Relaxed structures: amorphous In37Ga32Zn31 oxide

A learned potential made each cell by melting and quenching, and DFT then relaxed it at 0 K.

A cell of the glass, with its volume free (Ga14In16O59Zn14), relaxed in r2SCAN+rVV10:
103
Lattice="10.8594 0 0 0 10.8594 0 0 0 10.8594" pbc="T T T"
In 7.229 9.364 0.248
O 6.68 6.282 0.275
Zn 0.602 10.049 0.273
Zn 1.273 7.231 0.414
In 3.654 0.099 0.519
O 8.93 8.183 0.501
O 1.395 0.94 0.711
O 9.97 5.259 0.727
O 7.518 3.06 0.875
In 3.223 4.181 0.86
Zn 3.947 7.747 0.943
O 2.326 9.006 0.894
O 5.193 9.38 0.872
O 2.553 6.065 1.369
O 5.387 1.08 1.544
Zn 9.019 0.41 1.752
Ga 6.152 2.621 2.05
Ga 6.166 5.669 1.953
O 10.569 9.967 1.992
In 8.977 4.051 2.091
O 5.047 4.151 2.093
Ga 9.796 8.26 2.124
O 0.519 7.316 2.238
Zn 0.887 1.899 2.439
O 9.799 2.074 2.425
O 1.817 3.645 2.424
O 7.453 10.183 2.359
O 4.987 7.006 2.459
Ga 5.503 10.365 2.543
Ga 1.037 5.497 2.63
O 3.55 10.633 2.789
In 1.791 9.464 2.932
O 7.582 5.362 3.039
O 7.189 2.603 3.597
O 10.327 4.93 3.611
O 8.775 7.982 3.562
O 1.309 0.653 3.893
Ga 3.985 6.52 3.881
O 2.286 5.755 4.132
Zn 8.875 1.9 4.171
Zn 2.815 3.718 4.186
O 5.635 9.757 4.292
Zn 3.252 0.989 4.422
In 7.654 9.434 4.513
O 4.315 2.606 4.558
O 3.293 8.137 4.57
O 0.616 8.952 4.565
In 8.557 6.377 4.76
O 9.053 0.047 4.867
Ga 0.042 10.651 5.011
In 6.196 3.671 5.085
O 5.114 5.583 5.086
In 1.499 7.304 5.508
O 1.56 3.354 5.566
Ga 4.44 9.232 5.583
In 10.517 4.313 5.673
O 9.752 2.374 5.818
O 8.127 4.713 5.872
O 7.379 7.793 5.883
O 10.549 6.442 6.119
O 3.627 10.795 6.223
O 6.686 2.316 6.528
Zn 8.159 1.054 6.629
O 0.482 0.227 6.693
Ga 4.88 6.274 6.795
O 6.753 10.417 6.786
O 4.794 8.141 7.034
In 5.24 1.022 7.22
O 3.118 5.716 7.211
Ga 10.757 1.901 7.391
In 2.357 3.73 7.418
O 1.722 8.262 7.373
Ga 7.352 8.753 7.478
O 9.135 9.161 7.685
O 4.07 2.72 7.791
O 0.237 3.835 7.752
Zn 8.004 5.007 7.792
In 1.985 10.361 7.927
O 6.132 5.714 8.015
In 10.55 7.736 8.108
O 9.222 1.299 8.289
O 1.489 1.598 8.486
Zn 2.593 6.936 8.636
O 9.136 6.35 8.789
Zn 4.771 8.944 8.949
Zn 9.542 10.425 9.074
O 8.613 3.89 9.242
O 6.653 8.626 9.2
O 3.641 10.438 9.238
O 6.035 1.5 9.253
O 0.441 9.635 9.333
Ga 4.78 2.792 9.486
O 0.904 6.623 9.526
In 10.544 4.756 9.598
Ga 5.54 6.033 9.721
O 4.115 7.262 9.841
In 7.927 2.097 9.879
O 4.629 4.486 10.135
Ga 1.717 2.118 10.198
O 1.53 3.914 10.281
O 8.512 0.183 10.688
O 3.537 2.161 10.745
Zn 8.575 6.413 10.671

A cell of the glass, with its volume free (Ga14In16O58Zn13), relaxed in r2SCAN+rVV10:
101
Lattice="10.7502 0 0 0 10.7502 0 0 0 10.7502" pbc="T T T"
Ga 0.023 0.908 0.014
O 9.414 4.46 0.235
O 1.68 5.556 0.337
O 8.96 1.428 0.365
In 2.365 3.562 0.472
O 6.452 6.383 0.46
Ga 4.641 6.324 0.665
Ga 2.862 0.279 0.881
Ga 7.831 10.639 1.044
O 3.559 1.948 1.158
Zn 10.683 5.777 1.152
O 0.106 7.723 1.191
O 1.047 0.139 1.344
Zn 5.344 2.989 1.372
Ga 9.219 3.032 1.382
O 4.14 4.686 1.394
O 6.872 8.952 1.459
O 7.496 3.584 2.033
O 6.624 0.9 2.204
O 3.936 7.148 2.24
Zn 5.51 10.076 2.438
O 3.576 10.229 2.417
O 1.801 3.984 2.531
O 9.054 10.148 2.53
Ga 2.869 5.471 2.741
Zn 10.178 8.501 2.702
O 9.749 5.346 2.885
O 10.037 2.464 2.968
In 2.539 8.531 3.14
Ga 7.953 5.012 3.177
Zn 7.702 8.478 3.222
In 10.683 0.485 3.332
O 7.062 6.557 3.327
Zn 3.592 1.369 3.404
O 4.92 2.784 3.517
O 1.618 6.639 3.645
In 6.968 2.265 3.716
Ga 0.806 3.24 3.835
O 0.83 9.413 3.874
O 5.968 9.003 3.984
O 1.655 1.562 4.086
In 5.23 6.957 4.109
O 3.765 5.435 4.486
O 9.266 7.998 4.491
O 7.735 3.985 4.712
In 10.4 6.053 4.722
O 3.511 8.155 5.008
Zn 4.325 3.73 5.136
O 4.128 0.414 5.225
O 0.719 4.312 5.315
O 9.904 0.282 5.53
O 6.907 1.266 5.469
Ga 2.568 6.629 5.604
In 0.004 9.057 5.822
In 5.138 9.428 5.844
Zn 2.36 0.996 5.868
Zn 7.862 7.644 6.048
O 0.825 7.146 6.14
O 5.916 7.191 6.135
Ga 8.185 0.269 6.17
Zn 5.187 1.575 6.405
O 3.131 2.72 6.359
O 8.904 6.005 6.404
O 5.624 3.525 6.623
O 7.241 9.475 6.557
In 7.499 4.486 6.743
O 1.358 10.45 6.903
In 1.709 3.917 7.222
O 3.119 5.987 7.288
O 9.691 8.56 7.639
Ga 10.623 0.71 7.701
Zn 10.256 6.648 7.745
O 0.334 2.44 7.808
O 4.237 9.245 7.767
O 8.714 0.622 7.974
In 5.028 7.102 8.064
O 5.469 1.207 8.264
O 6.259 5.407 8.37
Zn 8.068 9.401 8.443
O 8.349 3.554 8.519
O 0.563 5.205 8.469
In 4.884 3.689 8.583
In 2.294 9.509 8.563
O 1.345 7.771 9.068
Zn 10.295 3.653 9.245
O 2.953 3.992 9.16
O 6.294 8.596 9.173
Ga 5.242 10.286 9.242
In 7.372 1.802 9.293
Ga 2.175 6.041 9.315
O 0.408 10.543 9.344
O 3.884 6.78 9.808
O 8.711 6.91 9.802
In 7.588 5.047 10.032
In 10.357 8.372 10.041
O 3.507 10.282 10.089
O 6.137 3.328 10.289
O 6.522 0.282 10.402
O 8.672 9.498 10.394
O 0.557 2.645 10.698
Ga 7.328 7.979 10.661

A cell of the glass, with its volume free (Ga14In16O59Zn14), relaxed in r2SCAN+rVV10:
103
Lattice="10.8778 0 0 0 10.8778 0 0 0 10.8778" pbc="T T T"
O 7.37 9.125 0.096
O 3.686 5.378 0.206
Zn 2.227 1.109 0.328
O 0.229 0.844 0.379
O 6.927 1.536 0.378
O 0.164 4.077 0.457
O 0.756 7.595 0.632
Ga 2.501 6.866 0.673
Zn 2.17 4.064 0.834
In 10.517 5.898 1.112
Zn 0.215 9.713 1.135
O 6.907 6.061 1.204
Ga 3.352 9.614 1.216
O 4.936 10.525 1.47
Zn 5.047 5.624 1.583
In 5.352 1.995 1.737
In 8.112 7.946 1.672
In 10.678 2.453 1.835
O 2.041 2.421 1.949
O 3.495 7.872 1.876
O 8.733 3.356 2.107
O 1.796 5.726 2.088
O 1.878 10.249 2.132
O 6.004 3.896 2.357
O 9.847 8.896 2.426
Ga 7.736 4.865 2.473
O 9.237 6.195 2.711
O 6.723 8.334 3.086
Zn 5.884 9.969 3.122
O 6.519 0.975 3.237
O 9.859 1.029 3.335
Zn 8.109 1.972 3.328
O 4.363 5.746 3.422
Ga 2.813 6.684 3.448
O 4.227 2.564 3.648
Ga 2.31 2.65 3.828
O 0.398 3.358 3.865
Zn 9.474 10.086 3.948
Ga 5.288 4.322 4.12
O 7.047 5.395 4.175
In 10.353 7.352 4.202
In 2.133 10.1 4.166
O 4.257 10.335 4.311
Zn 5.114 1.222 4.665
O 1.333 6.328 4.654
Zn 7.153 7.392 4.714
O 3.06 8.095 4.815
O 0.353 9.345 4.857
O 1.735 1.165 4.979
O 2.573 3.989 5.152
O 8.854 8.41 5.17
In 10.489 1.876 5.28
O 8.353 2.769 5.277
Ga 0.716 4.582 5.291
Zn 8.359 4.705 5.426
O 10.015 5.653 5.623
Ga 4.378 9.073 5.771
O 6.097 8.523 5.881
O 9.162 0.345 5.991
O 5.283 4.019 5.966
O 6.128 0.601 6.098
Ga 7.71 1.412 6.465
In 2.212 7.079 6.518
O 0.351 3.323 6.686
Ga 3.566 3.841 6.713
In 10.104 9.5 6.75
O 7.592 5.95 6.943
Zn 2.049 0.801 6.978
O 3.377 10.177 6.983
O 0.518 7.926 7.345
Zn 9.465 6.426 7.429
O 4.063 7.657 7.462
Zn 4.941 0.508 7.552
O 3.53 2.052 7.572
O 2.552 5.232 7.556
In 6.619 4.303 7.728
O 0.48 0.108 7.811
In 6.514 8.046 7.792
O 7.087 2.285 7.963
O 8.632 8.388 8.084
O 4.735 4.149 8.614
In 0.477 3.887 8.768
Zn 3.472 9.234 8.81
O 5.498 9.899 8.755
O 10.611 5.787 8.855
In 4.024 6.085 9.014
O 10.048 2.379 9.17
O 8.599 0.206 9.265
O 6.068 6.739 9.326
Ga 10.509 0.566 9.43
Ga 3.792 2.753 9.358
In 0.504 7.658 9.421
O 7.68 4.381 9.592
O 2.649 7.494 9.726
Ga 8.699 9.278 9.739
In 8.122 2.336 9.821
O 2.081 3.095 9.858
O 10.523 9.473 10.035
Ga 7.5 6.03 10.299
O 2.84 10.181 10.402
In 6.058 10.684 10.572
O 4.221 1.748 10.806
O 9.021 7.007 10.753

A cell of the glass, with its volume free (Ga14In16O58Zn13), relaxed in r2SCAN+rVV10:
101
Lattice="10.7818 0 0 0 10.7818 0 0 0 10.7818" pbc="T T T"
O 9.336 6.906 0.01
O 1.008 5.402 0.337
O 4.053 7.325 0.28
O 6.073 10.32 0.341
O 6.091 5.323 0.368
O 1.336 8.16 0.72
Ga 7.845 5.868 0.861
Zn 8.018 0.173 1.029
Ga 5.439 3.709 1.07
O 7.009 7.601 1.246
O 3.344 10.209 1.167
Zn 10.693 6.746 1.426
In 0.289 1.181 1.747
O 2.342 1.998 1.723
Zn 8.829 3.415 1.828
In 1.891 4.142 1.767
O 3.921 4.599 1.8
Zn 5.149 10.719 1.999
O 8.986 1.484 2.068
In 4.544 6.608 2.136
Ga 2.139 9.186 2.204
O 6.769 3.512 2.325
O 8.838 5.374 2.346
O 0.099 3.276 2.38
O 0.422 9.959 2.432
O 8.41 9.792 2.746
Ga 7.076 8.352 2.93
O 4.95 1.57 3.014
O 0.096 7.222 3.242
O 2.903 7.7 3.209
Ga 3.159 1.464 3.311
O 5.531 9.315 3.253
Ga 9.988 8.858 3.481
O 6.017 6.591 3.562
O 2.756 10.487 3.786
Ga 6.105 2.769 3.863
O 1.924 4.955 3.865
In 8.756 0.739 4.114
O 8.403 7.755 4.132
Ga 1.587 6.763 4.243
In 8.435 5.677 4.311
O 10.756 1.276 4.398
In 0.475 3.288 4.551
O 2.473 2.344 4.753
O 7.466 2.149 4.852
In 4.398 9.544 4.978
O 5.267 3.891 5.099
O 9.82 4.547 5.234
O 10.673 9.318 5.158
In 1.33 0.007 5.416
Ga 5.623 6.517 5.363
In 3.2 4.209 5.524
Zn 7.943 8.659 5.82
O 8.177 10.486 5.807
O 3.917 6.197 5.927
O 4.977 0.487 6.006
O 7.115 5.581 5.997
O 5.926 8.285 5.982
O 1.134 6.822 6.073
O 2.751 9.24 6.225
Zn 6.855 0.909 6.448
O 1.444 4.042 6.717
Zn 10.728 5.246 6.79
Ga 5.857 3.798 6.934
O 8.953 7.373 6.86
In 10.727 8.387 7.027
O 1.634 0.886 7.323
In 2.873 7.439 7.344
In 3.661 1.2 7.376
O 4.066 3.272 7.381
O 6.791 2.408 7.685
Ga 7.875 6.136 7.739
Zn 6.145 8.915 7.845
O 9.371 5.014 8.228
O 10.22 9.981 8.246
O 6.437 4.926 8.342
Zn 2.51 4.067 8.422
O 6.926 10.563 8.395
O 9.701 1.817 8.486
O 4.464 8.246 8.563
O 1.217 7.874 8.722
Ga 0.691 1.464 8.839
O 3.207 5.812 8.843
Ga 8.725 0.198 8.901
O 7.026 7.416 8.919
In 8.199 3.235 9.016
O 4.175 0.418 9.258
In 5.206 6.273 9.48
O 1.894 2.702 9.57
Ga 5.978 0.983 9.8
Zn 10.195 5.266 9.993
In 0.236 9.277 10.123
O 7.723 1.496 10.196
Zn 2.183 6.791 10.282
In 4.264 9.312 10.338
Zn 7.893 8.314 10.421
O 0.795 0.499 10.505
O 8.984 9.866 10.501
Zn 3.1 1.569 10.685
O 4.969 2.368 10.721
O 8.68 4.233 10.78

A cell of the glass, with its volume free (Ga14In16O59Zn14), relaxed in r2SCAN+rVV10:
103
Lattice="10.8151 0 0 0 10.8151 0 0 0 10.8151" pbc="T T T"
O 9.299 6.619 0.088
Zn 6.079 0.4 0.242
Zn 8.604 8.433 0.396
Ga 9.434 2.822 0.6
O 3.953 4.527 0.561
O 2.434 1.621 0.704
O 0.212 3.9 0.922
O 2.534 9.589 0.947
In 7.436 5.644 1.09
O 9.541 0.953 1.176
O 0.548 7.994 1.322
In 0.431 10.141 1.306
Ga 5.68 8.192 1.358
O 5.173 1.892 1.485
O 8.106 3.647 1.494
O 5.307 9.93 1.512
In 10.807 5.96 1.582
O 4.023 7.199 1.655
O 7.444 7.833 1.946
Ga 2.319 7.913 2.012
In 3.659 0.283 2.083
In 1.265 2.493 2.223
In 3.819 5.018 2.553
O 5.97 5.046 2.559
O 1.456 0.424 2.724
O 1.797 6.009 2.696
In 6.553 2.829 2.834
O 9.233 6.072 2.871
Ga 9.244 0.799 3.029
O 9.981 9.824 3.201
O 7.463 0.908 3.432
O 10.331 2.267 3.364
O 2.509 3.514 3.587
O 2.382 8.709 3.714
In 8.769 7.955 3.784
O 3.917 0.679 4.085
O 3.902 5.974 4.442
O 5.104 3.237 4.494
Zn 8.994 5.005 4.494
In 1.004 10.206 4.463
O 7.579 3.728 4.562
In 5.99 5.297 4.741
In 1.544 5.366 4.686
Ga 3.476 2.333 4.79
Ga 3.59 7.772 4.769
O 5.174 8.621 4.876
O 7.617 6.592 5.035
O 0.051 6.904 5.116
Ga 7.692 0.249 5.2
O 10.606 4.189 5.216
O 8.011 9.278 5.246
O 1.518 1.333 5.266
Ga 10.709 2.302 5.253
Zn 4.867 10.457 5.362
O 9.346 1.024 5.527
Zn 6.529 2.908 6.037
Zn 6.708 8.046 5.976
O 6.272 0.838 6.235
O 2.677 7.628 6.377
O 0.609 9.535 6.36
Ga 0.817 7.676 6.557
O 3.618 2.364 6.677
O 2 4.957 6.657
O 5.64 5.045 6.832
Zn 2.325 0.788 6.95
Zn 0.191 4.455 7.14
O 3.847 10.396 7.052
O 0.006 2.47 7.241
Zn 9.016 1.631 7.44
O 7.716 2.973 7.555
In 3.742 4.333 7.596
Zn 4.917 1.161 7.846
O 5.901 8.326 7.756
In 3.834 8.428 7.891
O 8.116 7.264 8.297
O 0.065 7.626 8.333
In 0.072 9.843 8.34
O 8.905 10.651 8.252
In 6.279 6.235 8.542
Zn 7.514 9.164 8.525
O 1.469 0.575 8.72
O 4.097 6.266 8.78
Ga 0.789 2.263 8.914
O 5.134 3.103 8.858
O 10.481 4.887 8.901
Ga 9.512 6.407 9.037
O 2.254 8.958 9.074
Ga 6.988 3.166 9.213
O 2.272 3.352 9.183
O 4.545 0.606 9.725
O 9.987 2.064 9.79
O 7.3 4.87 9.832
Zn 2.864 10.549 10.02
Ga 8.832 0.395 10.149
Zn 1.253 4.701 10.07
Zn 1.157 7.829 10.115
O 7.42 1.69 10.269
O 10.2 9.719 10.385
O 7.504 9.799 10.412
In 4.016 2.608 10.578
Ga 3.975 6.242 10.661
O 2.026 6.278 10.744
O 5.837 6.97 10.724
